Relaxed structures from a DFT study of the intrinsic stacking fault on (111) in a random zinc-blende InP0.75As0.25 alloy

They can include metastable forms and reference structures, such as a clean host or a free molecule. Learned potentials proposed many of the starting structures, and made any amorphous part.

The alloy (18 As, 72 In and 54 P atoms), relaxed in r2SCAN:
144
Lattice="12.6358 -7.2953 0 0 14.5906 0 -2.106 1.2159 20.6516" pbc="T T T"
In 2.11 -1.218 0.394
In 4.273 2.386 0.442
In 0.001 9.758 0.373
In 4.205 9.805 0.413
In 6.337 -1.218 0.46
In 10.511 -1.169 0.462
In -0.022 2.355 0.488
In 8.451 2.428 0.451
In 2.053 6.109 0.462
In 6.364 6.053 0.46
In 10.532 6.076 0.456
In 8.369 9.705 0.472
P 8.428 -4.863 3.04
As 2.106 -1.185 3.036
P 6.346 -1.204 3.035
P 10.511 -1.227 3.032
P 4.229 2.424 3.007
P 8.427 2.427 3.023
P 2.108 6.05 3.026
P 6.334 6.069 3.032
P 10.502 6.103 3.032
As -0.022 9.722 3.008
As 4.236 9.726 3.048
P -0.026 2.425 3.051
In 2.109 3.616 3.822
In 6.32 3.639 3.829
In 6.376 -3.614 3.918
In 10.52 -3.646 3.885
In 4.271 0.03 3.909
In 8.432 0.01 3.89
In 10.482 3.688 3.888
In -0.003 7.232 3.858
In 4.216 7.232 3.896
In 8.409 7.31 3.893
In -0.056 14.613 3.927
In 2.098 10.944 3.95
P 10.542 3.682 6.447
P 6.333 -3.65 6.475
P 10.498 -3.658 6.458
P 4.223 -0.014 6.473
P 8.403 -0.02 6.457
As 2.106 3.627 6.458
As 6.323 3.636 6.459
As -0.004 7.301 6.48
P 4.234 7.309 6.469
P 8.432 7.325 6.459
P 2.108 10.953 6.501
P -0.017 14.588 6.489
In 10.526 -6.069 7.331
In 4.227 -2.437 7.281
In 8.418 -2.437 7.331
In 2.111 1.152 7.347
In 10.462 1.261 7.274
In 8.465 4.904 7.285
In 2.159 8.535 7.342
In 6.33 8.516 7.326
In 0.005 12.167 7.325
In 6.319 1.162 7.363
In -0.056 4.822 7.352
In 4.214 4.913 7.372
P 10.531 -6.059 9.897
P 8.417 -2.46 9.896
As 4.222 -2.426 9.912
P 2.105 1.221 9.915
P 6.312 1.202 9.927
As 10.526 1.213 9.897
P 0.006 4.829 9.909
P 4.201 4.863 9.93
As 8.421 4.877 9.909
P 2.131 8.499 9.904
P 6.318 8.509 9.9
P 0.02 12.191 9.888
In 10.53 -1.286 10.719
In 2.09 6.072 10.739
In 10.574 6.114 10.747
In 0.053 9.768 10.713
In 2.083 -1.179 10.796
In 6.37 -1.203 10.804
In 0 2.418 10.762
In 4.213 2.426 10.757
In 8.381 2.414 10.821
In 6.275 6.107 10.783
In 4.222 9.688 10.783
In 8.416 9.711 10.763
As 10.497 -1.247 13.342
P 0.011 2.419 13.33
P 4.223 2.428 13.325
P 2.128 6.064 13.3
P 6.302 6.078 13.346
P 4.227 9.73 13.345
P 8.401 9.723 13.333
As 0.02 9.753 13.339
P 2.127 -1.189 13.361
P 6.311 -1.217 13.367
P 8.375 2.435 13.382
As 10.531 6.104 13.375
In 2.117 3.641 14.132
In 10.526 -3.729 14.207
In 6.319 -3.648 14.2
In 0.057 0.027 14.249
In 4.223 0.015 14.202
In 8.37 0.025 14.24
In 10.474 3.622 14.246
In 6.287 3.663 14.22
In 0.041 7.26 14.152
In 4.208 7.296 14.152
In 8.36 7.325 14.224
In 2.168 10.987 14.221
P 10.501 -3.689 16.766
P 6.319 -3.64 16.768
P 0.003 0 16.807
P 4.231 -0.01 16.775
P 8.395 0.009 16.798
As 2.119 3.614 16.765
P 6.333 3.636 16.79
P 10.507 3.66 16.808
As -0.03 7.305 16.772
As 4.245 7.303 16.778
P 8.426 7.303 16.791
P 2.126 10.99 16.781
In 8.419 -2.431 17.587
In -0.051 4.82 17.625
In 8.409 4.883 17.647
In 2.107 8.569 17.619
In -0.005 12.159 17.614
In 4.237 -2.421 17.65
In 2.126 1.145 17.669
In 6.306 1.216 17.662
In 10.463 1.244 17.666
In 4.258 4.837 17.694
In 10.527 8.496 17.651
In 6.375 8.554 17.68
P 4.219 -2.409 20.225
As 8.406 -2.434 20.226
P 2.131 1.185 20.236
P 6.307 1.231 20.237
P 10.498 1.241 20.236
P 8.413 4.881 20.221
As 2.115 8.529 20.244
P 10.522 8.477 20.225
P -0.005 12.177 20.183
As -0.003 4.834 20.255
P 4.248 4.847 20.261
P 6.333 8.509 20.252

The alloy (18 As, 72 In and 54 P atoms), relaxed in r2SCAN:
144
Lattice="12.6358 -7.2953 0 0 14.5906 0 0 -2.4318 20.6518" pbc="T T T"
In 2.102 -1.222 0.444
In 6.337 -1.227 0.433
In 4.28 2.392 0.449
In 12.631 2.465 0.449
In 6.365 6.046 0.406
In 2.047 6.115 0.404
In 4.205 9.806 0.417
In 8.37 -4.888 0.476
In 12.617 -4.94 0.489
In 10.52 -1.166 0.461
In 8.444 2.435 0.452
In 10.534 6.074 0.453
P 8.434 -4.857 3.047
P 2.087 -1.207 3.02
P 6.331 -1.22 3
P 10.523 -1.212 3.031
P 4.239 2.391 3.017
P 8.44 2.426 3.026
P 12.61 2.465 3.028
As 2.068 6.071 3.031
As 6.351 6.053 3.043
P 10.548 6.083 3.027
P 12.614 -4.896 3.051
As 4.21 9.772 3.053
In 4.217 -0.033 3.832
In 8.418 -0.002 3.831
In 2.114 3.568 3.838
In 12.635 -7.306 3.903
In 6.374 -3.607 3.923
In 10.53 -3.64 3.877
In 12.578 0.051 3.897
In 6.33 3.573 3.92
In 10.516 3.668 3.887
In 4.209 7.293 3.926
In 8.486 7.317 3.911
In 2.047 10.985 3.92
P 10.509 -3.668 6.448
P 12.607 -7.312 6.471
P 6.33 -3.658 6.483
As 4.211 -0.022 6.466
As 8.426 -0.01 6.46
As 2.107 3.646 6.465
P 6.341 3.657 6.485
P 10.537 3.678 6.455
P 0.009 7.333 6.452
P 4.218 7.304 6.483
P 8.441 7.288 6.47
P 2.087 10.947 6.484
In 10.523 -6.084 7.328
In 12.572 -2.39 7.261
In 10.567 1.259 7.286
In 4.262 4.889 7.338
In 8.438 4.868 7.33
In 12.63 4.869 7.338
In 2.116 8.522 7.313
In 6.334 8.503 7.274
In 4.214 -2.496 7.352
In 8.429 -2.484 7.364
In 2.051 1.175 7.358
In 6.318 1.262 7.383
P 10.521 -6.104 9.894
P 4.209 -2.423 9.918
P 8.419 -2.442 9.928
As 12.632 -2.434 9.887
P 2.11 1.184 9.914
P 6.304 1.217 9.939
As 10.524 1.233 9.91
P 4.234 4.855 9.9
P 8.422 4.865 9.903
P 12.634 4.885 9.902
P 2.127 8.547 9.879
As 6.326 8.519 9.908
In 12.633 -4.93 10.718
In 4.193 2.43 10.743
In 2.156 6.124 10.707
In 0.046 9.762 10.744
In 8.473 -4.848 10.804
In 2.103 -1.229 10.765
In 6.319 -1.222 10.76
In 10.49 -1.232 10.817
In 8.38 2.463 10.786
In 6.324 6.045 10.783
In 10.52 6.066 10.765
In 4.188 9.765 10.794
As 12.603 -4.899 13.342
P 2.116 -1.234 13.332
P 6.334 -1.223 13.327
P 4.233 2.414 13.304
P 8.411 2.429 13.348
As 2.126 6.101 13.335
P 6.331 6.082 13.345
P 10.508 6.071 13.335
P 8.417 -4.866 13.368
P 10.487 -1.216 13.379
As 0.005 9.749 13.372
P 4.236 9.752 13.36
In 4.225 -0.012 14.127
In 12.632 -7.38 14.209
In 6.329 -3.634 14.208
In 10.478 -3.625 14.241
In 8.4 0.013 14.218
In 12.585 -0.026 14.243
In 2.144 3.61 14.155
In 6.316 3.648 14.151
In 10.471 3.673 14.226
In 4.27 7.341 14.22
In 8.426 7.294 14.196
In 2.166 10.964 14.252
P 12.605 -7.339 16.768
P 6.334 -3.655 16.783
P 10.501 -3.638 16.798
As 4.223 -0.041 16.759
P 8.446 -0.011 16.788
P 12.614 0.021 16.805
As 2.069 3.659 16.776
As 6.352 3.657 16.775
P 10.538 3.653 16.795
P 8.427 7.306 16.763
P 4.223 7.351 16.78
P 2.108 10.938 16.811
In 10.527 -6.077 17.59
In 2.056 1.169 17.619
In 4.213 4.929 17.604
In 2.094 8.513 17.639
In 6.342 8.518 17.643
In 4.224 -2.505 17.681
In 8.412 -2.43 17.663
In 12.562 -2.389 17.664
In 6.363 1.183 17.674
In 10.52 1.233 17.66
In 8.487 4.909 17.671
In 0.002 12.142 17.659
As 10.513 -6.081 20.23
P 8.417 -2.413 20.238
P 12.595 -2.381 20.233
As 2.106 1.18 20.247
P 6.353 1.189 20.236
P 10.525 1.227 20.237
P 12.634 4.827 20.233
As 4.223 4.892 20.223
P 8.447 4.864 20.241
P 2.087 8.529 20.216
P 6.326 8.523 20.216
P 4.224 -2.465 20.251

The alloy (18 As, 72 In and 54 P atoms), relaxed in r2SCAN:
144
Lattice="12.6358 -7.2953 0 0 14.5906 0 2.106 1.2159 20.6524" pbc="T T T"
In 6.336 -1.218 0.402
In 8.446 2.421 0.432
In 12.639 2.456 0.44
In 6.373 6.044 0.446
In 10.534 6.077 0.448
In 8.365 9.7 0.416
In 4.208 9.81 0.396
In 12.621 -4.932 0.492
In 10.515 -1.165 0.47
In 4.264 2.389 0.463
In 2.041 6.104 0.476
In 2.107 13.378 0.451
As 6.324 -1.189 3.042
P 10.55 -1.196 3.043
P 4.204 2.434 3.033
P 8.438 2.428 2.999
P 12.634 2.436 3.015
P 6.342 6.04 3.015
P 2.078 6.066 3.042
P 10.54 6.075 3.023
As 4.187 9.733 3.024
As 8.438 9.704 3.049
P 2.079 13.403 3.029
P 12.647 -4.872 3.055
In 6.329 3.617 3.838
In 10.528 3.645 3.822
In 4.219 7.227 3.828
In 10.583 -3.619 3.898
In 4.161 0.03 3.914
In 8.481 0.038 3.916
In 12.638 0.019 3.891
In 2.107 3.645 3.883
In 8.431 7.222 3.92
In 12.619 7.303 3.899
In 2.051 10.991 3.893
In 6.314 10.942 3.959
P 2.116 10.979 6.45
P 10.543 -3.652 6.461
P 4.196 0.001 6.48
P 8.435 -0.01 6.478
P 12.615 -0.017 6.457
P 2.078 3.635 6.457
As 6.32 3.628 6.47
As 10.535 3.638 6.454
As 4.213 7.298 6.458
P 8.447 7.306 6.485
P 12.643 7.321 6.464
P 6.323 10.954 6.507
In 8.443 -2.436 7.281
In 12.629 -2.439 7.321
In 2.103 1.225 7.329
In 12.674 4.902 7.29
In 6.367 8.533 7.343
In 10.543 8.519 7.328
In 2.045 8.554 7.265
In 4.218 12.171 7.32
In 6.321 1.151 7.351
In 10.532 1.166 7.364
In 4.156 4.825 7.351
In 8.429 4.909 7.382
P 12.625 -2.461 9.889
As 8.432 -2.426 9.913
P 2.104 1.235 9.896
P 6.314 1.221 9.918
P 10.522 1.204 9.928
P 4.214 4.829 9.908
P 8.41 4.863 9.938
As 12.628 4.877 9.913
As 2.1 8.506 9.89
P 6.338 8.498 9.904
P 10.526 8.511 9.902
P 4.229 12.192 9.884
In 2.102 6.008 10.715
In 6.297 6.073 10.741
In 4.26 9.769 10.71
In 2.149 13.409 10.745
In 12.627 -4.879 10.762
In 6.292 -1.181 10.796
In 10.58 -1.203 10.804
In 4.208 2.417 10.762
In 8.423 2.425 10.76
In 12.594 2.414 10.82
In 10.485 6.11 10.787
In 8.429 9.69 10.785
P 12.618 -4.87 13.333
P 4.225 2.416 13.33
P 8.44 2.43 13.327
As 2.077 6.045 13.34
P 6.339 6.064 13.302
P 10.517 6.082 13.349
P 8.439 9.732 13.347
As 4.232 9.751 13.336
P 6.343 -1.191 13.362
P 10.527 -1.215 13.367
P 12.593 2.437 13.381
As 2.112 13.398 13.373
In 6.331 3.639 14.129
In 10.536 -3.647 14.195
In 8.437 0.017 14.202
In 12.589 0.026 14.237
In 2.106 3.564 14.209
In 10.505 3.666 14.221
In 4.253 7.26 14.154
In 8.419 7.297 14.152
In 12.58 7.324 14.227
In 2.055 10.918 14.248
In 6.375 10.986 14.224
In 4.272 0.024 14.25
P 10.537 -3.64 16.762
P 4.211 -0.004 16.809
P 8.437 -0.004 16.774
P 12.613 0.011 16.793
P 2.079 3.604 16.769
As 6.327 3.612 16.761
P 10.548 3.641 16.791
As 4.177 7.307 16.775
As 8.449 7.301 16.777
P 12.646 7.298 16.794
P 2.085 10.957 16.81
P 6.324 10.987 16.785
In 8.444 -2.424 17.622
In 12.636 -2.426 17.584
In 10.522 1.216 17.647
In 4.161 4.822 17.624
In 6.315 8.566 17.629
In 4.199 12.163 17.637
In 6.325 1.147 17.673
In 2.107 1.201 17.663
In 8.465 4.832 17.69
In 12.628 4.879 17.66
In 2.039 8.547 17.676
In 10.588 8.547 17.661
P 8.426 -2.412 20.189
As 12.626 -2.427 20.223
P 2.106 1.185 20.239
P 6.325 1.191 20.242
P 10.529 1.228 20.219
P 12.637 4.872 20.237
P 2.074 8.547 20.249
P 10.548 8.498 20.228
P 4.193 12.186 20.213
As 4.211 4.838 20.253
P 8.451 4.837 20.256
As 6.322 8.523 20.255

The alloy (18 As, 72 In and 54 P atoms), relaxed in r2SCAN:
144
Lattice="12.6358 -7.2953 0 0 14.5906 0 0 -2.4318 20.6522" pbc="T T T"
In 4.206 -2.456 0.371
In 8.374 -2.397 0.438
In 2.099 1.136 0.443
In 6.31 1.218 0.43
In 10.504 1.235 0.438
In 12.632 4.846 0.439
In 8.439 4.864 0.445
In 2.052 8.553 0.396
In 6.39 8.557 0.407
In 10.554 -6.133 0.466
In 12.618 -2.368 0.474
In 4.276 4.841 0.457
P 10.559 -6.091 3.035
As 4.211 -2.418 3.007
P 8.435 -2.419 3.008
P 12.61 -2.432 3.037
P 2.088 1.21 3.008
P 6.319 1.246 2.998
P 10.506 1.227 3.01
P 4.232 4.833 3.025
P 8.437 4.849 3.02
P 12.616 4.874 3.02
As 2.075 8.508 3.028
As 6.363 8.507 3.041
In 8.404 0.008 3.824
In 4.214 0.069 3.849
In 2.099 3.643 3.814
In 10.515 -3.661 3.869
In 6.365 -3.609 3.934
In 0.012 -0.005 3.898
In 12.565 -0.02 3.895
In 6.339 3.65 3.895
In 10.531 3.646 3.88
In 4.215 7.241 3.899
In 8.501 7.25 3.907
In 2.058 10.977 3.934
P 10.5 -3.677 6.448
P 12.61 -7.31 6.472
P 6.324 -3.661 6.496
As 4.212 -0.004 6.483
As 8.424 -0.009 6.46
As 2.1 3.658 6.454
P 6.346 3.673 6.472
P 10.544 3.672 6.456
P 0.006 7.317 6.456
P 4.217 7.294 6.466
P 8.442 7.271 6.473
P 2.095 10.944 6.499
In 10.521 -6.092 7.326
In 12.562 -2.401 7.272
In 10.569 1.253 7.286
In 4.26 4.888 7.338
In 8.445 4.859 7.341
In 12.634 4.869 7.338
In 2.117 8.51 7.305
In 6.332 8.492 7.264
In 4.216 -2.486 7.358
In 8.425 -2.485 7.364
In 2.047 1.189 7.358
In 6.324 1.278 7.379
P 10.519 -6.11 9.893
P 4.209 -2.421 9.923
P 8.416 -2.444 9.928
As 12.628 -2.441 9.896
P 2.107 1.189 9.914
P 6.307 1.222 9.936
As 10.525 1.228 9.91
P 4.234 4.852 9.899
P 8.425 4.859 9.911
P 2.129 8.54 9.872
As 6.325 8.512 9.9
P 0 12.178 9.902
In 12.628 -4.935 10.726
In 4.193 2.429 10.743
In 2.155 6.12 10.706
In 0.048 9.757 10.74
In 8.471 -4.853 10.799
In 2.103 -1.225 10.765
In 6.32 -1.217 10.759
In 10.487 -1.235 10.821
In 8.384 2.458 10.793
In 6.325 6.041 10.782
In 10.523 6.063 10.769
In 4.188 9.762 10.788
As 12.603 -4.896 13.35
P 2.117 -1.227 13.333
P 6.331 -1.215 13.327
P 4.234 2.421 13.303
As 2.125 6.105 13.333
P 6.332 6.085 13.344
P 10.512 6.074 13.339
P 8.415 -4.864 13.363
P 10.483 -1.213 13.382
P 8.412 2.431 13.353
As 0.007 9.749 13.368
P 4.236 9.753 13.355
In 4.224 -0.004 14.132
In 6.328 -3.629 14.199
In 10.474 -3.623 14.24
In 0 -0.082 14.218
In 8.397 0.016 14.225
In 12.582 -0.026 14.243
In 2.146 3.614 14.155
In 6.316 3.652 14.152
In 10.475 3.674 14.225
In 4.27 7.341 14.22
In 8.428 7.295 14.195
In 2.166 10.968 14.246
P 12.612 -7.341 16.779
P 6.329 -3.654 16.773
P 10.494 -3.641 16.798
As 4.223 -0.03 16.764
P 8.44 -0.012 16.796
P 12.611 0.009 16.804
P 10.544 3.645 16.793
As 2.073 3.662 16.776
As 6.355 3.66 16.778
P 4.224 7.343 16.781
P 8.43 7.299 16.762
P 2.109 10.935 16.805
In 10.528 -6.079 17.583
In 2.058 1.18 17.628
In 4.217 4.923 17.613
In 2.09 8.507 17.62
In 6.344 8.519 17.624
In 4.221 -2.498 17.665
In 8.404 -2.433 17.659
In 12.56 -2.402 17.662
In 6.362 1.193 17.682
In 10.521 1.227 17.655
In 8.496 4.902 17.667
In 0.005 12.135 17.655
As 10.514 -6.086 20.217
P 4.223 -2.451 20.225
P 8.408 -2.413 20.227
P 12.595 -2.4 20.225
P 6.357 1.205 20.24
P 10.528 1.221 20.226
As 4.226 4.889 20.23
P 8.457 4.854 20.23
P 2.086 8.528 20.186
P 6.323 8.531 20.186
P -0.001 12.119 20.223
As 2.103 1.198 20.252

The alloy (18 As, 72 In and 54 P atoms), relaxed in r2SCAN:
144
Lattice="12.6358 -7.2953 0 0 14.5906 0 2.106 1.2159 20.6521" pbc="T T T"
In 6.311 1.204 0.443
In 10.497 1.222 0.429
In 4.263 4.834 0.447
In 8.437 4.871 0.424
In 12.633 4.851 0.428
In 2.042 8.552 0.395
In 6.395 8.557 0.39
In 4.208 12.141 0.375
In 8.376 -2.393 0.46
In 12.625 -2.372 0.481
In 2.106 1.14 0.467
In 10.554 8.458 0.466
P 8.441 -2.411 3.035
P 12.623 -2.439 3.046
P 2.103 1.219 3.038
P 6.322 1.224 3.014
P 10.496 1.207 3.001
P 4.213 4.822 3.012
P 8.435 4.863 2.994
P 12.616 4.88 3.004
As 2.055 8.502 3.026
As 6.372 8.506 3.02
P 10.559 8.499 3.034
As 4.217 12.185 3.013
In 6.338 3.65 3.835
In 10.523 3.635 3.816
In 4.219 7.24 3.844
In 10.529 -3.664 3.873
In 8.409 0.014 3.889
In 12.547 -0.032 3.91
In 4.217 0.069 3.91
In 2.097 3.647 3.878
In 8.501 7.254 3.916
In 12.651 7.296 3.893
In 2.06 10.979 3.907
In 6.364 10.971 3.927
P 10.531 -3.666 6.449
P 4.212 0.009 6.482
P 8.421 -0.016 6.464
P 12.594 -0.028 6.476
P 2.075 3.637 6.458
As 6.321 3.635 6.474
As 10.536 3.636 6.454
As 4.208 7.302 6.476
P 8.46 7.311 6.487
P 12.652 7.32 6.466
P 2.12 10.977 6.466
P 6.33 10.956 6.486
In 12.616 -2.453 7.319
In 8.442 -2.438 7.28
In 2.112 1.225 7.326
In 12.676 4.901 7.293
In 2.031 8.549 7.269
In 6.373 8.538 7.333
In 10.552 8.515 7.338
In 4.228 12.173 7.312
In 6.327 1.159 7.361
In 10.513 1.163 7.363
In 4.154 4.827 7.355
In 8.433 4.914 7.381
P 12.623 -2.466 9.888
As 8.433 -2.426 9.911
P 2.11 1.236 9.894
P 6.318 1.226 9.925
P 10.515 1.204 9.927
P 4.215 4.831 9.912
P 8.413 4.867 9.937
As 12.63 4.877 9.915
As 2.097 8.505 9.894
P 6.343 8.503 9.897
P 10.533 8.511 9.909
P 4.236 12.193 9.877
In 2.098 6.007 10.716
In 6.299 6.077 10.738
In 4.262 9.769 10.704
In 2.154 13.408 10.74
In 12.633 -4.881 10.768
In 6.295 -1.179 10.795
In 10.581 -1.203 10.801
In 4.209 2.42 10.766
In 8.424 2.431 10.766
In 12.589 2.412 10.819
In 10.487 6.109 10.791
In 8.432 9.69 10.784
P 12.617 -4.873 13.337
P 4.221 2.417 13.334
P 8.435 2.43 13.331
As 2.071 6.043 13.342
P 6.338 6.065 13.299
As 4.231 9.75 13.332
P 8.437 9.729 13.346
P 6.339 -1.193 13.361
P 10.52 -1.218 13.364
P 12.586 2.432 13.381
P 10.516 6.078 13.353
As 2.112 13.395 13.367
In 6.327 3.643 14.131
In 10.534 -3.648 14.193
In 4.27 0.024 14.249
In 8.433 0.016 14.201
In 12.58 0.022 14.24
In 2.102 3.564 14.216
In 10.502 3.663 14.226
In 4.249 7.258 14.151
In 8.419 7.296 14.155
In 12.581 7.319 14.226
In 2.051 10.914 14.24
In 6.375 10.985 14.223
P 10.538 -3.637 16.761
P 4.216 -0.005 16.808
P 8.433 -0.003 16.774
P 12.602 0.009 16.797
P 2.079 3.606 16.776
As 6.329 3.622 16.763
P 10.548 3.639 16.797
As 4.181 7.311 16.773
As 8.462 7.307 16.781
P 12.656 7.294 16.793
P 2.084 10.953 16.803
P 6.333 10.992 16.784
In 8.452 -2.418 17.628
In 12.633 -2.427 17.59
In 4.161 4.828 17.622
In 6.323 8.572 17.615
In 4.2 12.157 17.621
In 2.114 1.199 17.659
In 6.326 1.155 17.667
In 10.51 1.216 17.654
In 8.469 4.839 17.688
In 12.63 4.874 17.655
In 2.032 8.541 17.658
In 10.606 8.553 17.655
P 8.433 -2.406 20.192
As 12.619 -2.435 20.226
P 2.112 1.184 20.228
P 6.326 1.2 20.228
P 10.509 1.228 20.222
As 4.202 4.838 20.245
P 8.458 4.842 20.247
P 12.634 4.863 20.226
P 2.062 8.536 20.22
As 6.328 8.536 20.232
P 10.568 8.505 20.214
P 4.196 12.176 20.187

The alloy (18 As, 72 In and 54 P atoms), relaxed in r2SCAN:
144
Lattice="12.6358 -7.2953 0 0 14.5906 0 -2.106 1.2159 20.6522" pbc="T T T"
In 6.309 1.204 0.437
In 10.493 1.232 0.439
In 4.269 4.846 0.445
In 8.443 4.869 0.438
In 2.057 8.552 0.389
In 6.39 8.555 0.4
In -0.003 12.143 0.433
In 4.207 12.139 0.385
In 8.376 -2.393 0.454
In 2.105 1.133 0.454
In -0.016 4.92 0.46
In 10.556 8.459 0.47
P 10.563 -6.087 3.04
As 4.213 -2.412 3.025
P 8.44 -2.414 3.028
P 2.099 1.209 3.022
P 6.317 1.222 3.006
P 10.488 1.219 3.012
P 4.219 4.845 3.011
P -0.023 4.851 3.02
P 8.442 4.86 3.01
As 2.08 8.501 3.02
As 6.36 8.501 3.032
P -0.018 12.172 3.011
In 2.098 3.647 3.818
In 6.33 3.647 3.825
In 10.525 -3.657 3.879
In 6.369 -3.621 3.93
In 0.015 -0.003 3.9
In 8.399 0.006 3.883
In 4.214 0.069 3.904
In 10.533 3.644 3.861
In 4.219 7.244 3.913
In -0.075 7.263 3.855
In 8.5 7.262 3.91
In 2.053 10.968 3.92
P 10.554 3.671 6.433
P 6.329 -3.655 6.489
P 10.497 -3.663 6.459
P 4.214 -0.006 6.474
P 8.395 -0.022 6.457
As 2.101 3.634 6.461
As 6.326 3.64 6.46
As -0.019 7.303 6.484
P 4.234 7.314 6.485
P 8.449 7.313 6.477
P 2.103 10.957 6.482
P 0 14.583 6.474
In 10.544 -6.075 7.327
In 4.22 -2.434 7.273
In 8.417 -2.439 7.332
In 10.452 1.26 7.283
In 8.478 4.89 7.285
In 2.15 8.541 7.334
In 6.34 8.509 7.33
In 0.008 12.165 7.323
In 2.109 1.159 7.356
In 6.313 1.165 7.361
In -0.062 4.824 7.353
In 4.213 4.914 7.374
P 10.537 -6.059 9.895
P 8.415 -2.46 9.897
As 4.216 -2.425 9.906
P 2.102 1.226 9.921
P 6.307 1.204 9.926
As 10.519 1.213 9.905
P 0.002 4.832 9.911
P 4.199 4.866 9.931
As 8.423 4.872 9.909
P 2.126 8.503 9.897
P 6.32 8.508 9.904
P 0.019 12.192 9.884
In 10.526 -1.286 10.724
In 2.087 6.077 10.737
In 10.575 6.114 10.745
In 0.049 9.769 10.712
In 2.081 -1.177 10.794
In 6.365 -1.203 10.8
In -0.002 2.422 10.769
In 4.212 2.429 10.76
In 8.376 2.413 10.827
In 6.278 6.105 10.782
In 4.22 9.689 10.778
In 8.421 9.709 10.762
As 10.499 -1.252 13.347
P 0.013 2.418 13.335
P 4.227 2.429 13.327
P 2.13 6.066 13.299
P 6.308 6.076 13.346
As 0.023 9.749 13.338
P 4.228 9.729 13.341
P 8.408 9.718 13.334
P 2.131 -1.191 13.359
P 6.311 -1.218 13.364
P 8.376 2.433 13.387
As 10.537 6.1 13.371
In 2.12 3.643 14.131
In 4.213 7.295 14.149
In 10.529 -3.732 14.216
In 6.323 -3.65 14.191
In 0.06 0.024 14.249
In 4.224 0.016 14.201
In 8.371 0.021 14.241
In 10.478 3.62 14.244
In 6.29 3.664 14.226
In 0.041 7.258 14.156
In 8.369 7.32 14.225
In 2.168 10.987 14.22
P 10.5 -3.69 16.776
P 6.32 -3.64 16.759
P 4.22 -0.004 16.774
P 8.387 0.009 16.799
As 2.117 3.621 16.763
P 6.331 3.639 16.798
P 10.505 3.66 16.805
As -0.037 7.311 16.777
As 4.249 7.306 16.776
P 8.436 7.296 16.793
P 2.119 10.995 16.781
P 0.001 14.586 16.807
In 4.237 -2.419 17.631
In 8.416 -2.429 17.583
In -0.051 4.826 17.623
In 2.11 8.572 17.603
In -0.014 12.158 17.622
In 2.113 1.153 17.664
In 6.296 1.216 17.655
In 10.452 1.249 17.665
In 4.255 4.841 17.692
In 8.414 4.875 17.654
In 10.533 8.492 17.657
In 6.388 8.553 17.663
P 4.219 -2.408 20.196
As 8.402 -2.44 20.217
P 2.116 1.195 20.224
P 6.3 1.23 20.223
P 10.486 1.248 20.228
As -0.002 4.837 20.246
P 8.423 4.866 20.224
As 2.122 8.538 20.217
P 6.354 8.505 20.226
P 10.532 8.474 20.226
P -0.015 12.177 20.189
P 4.25 4.846 20.252
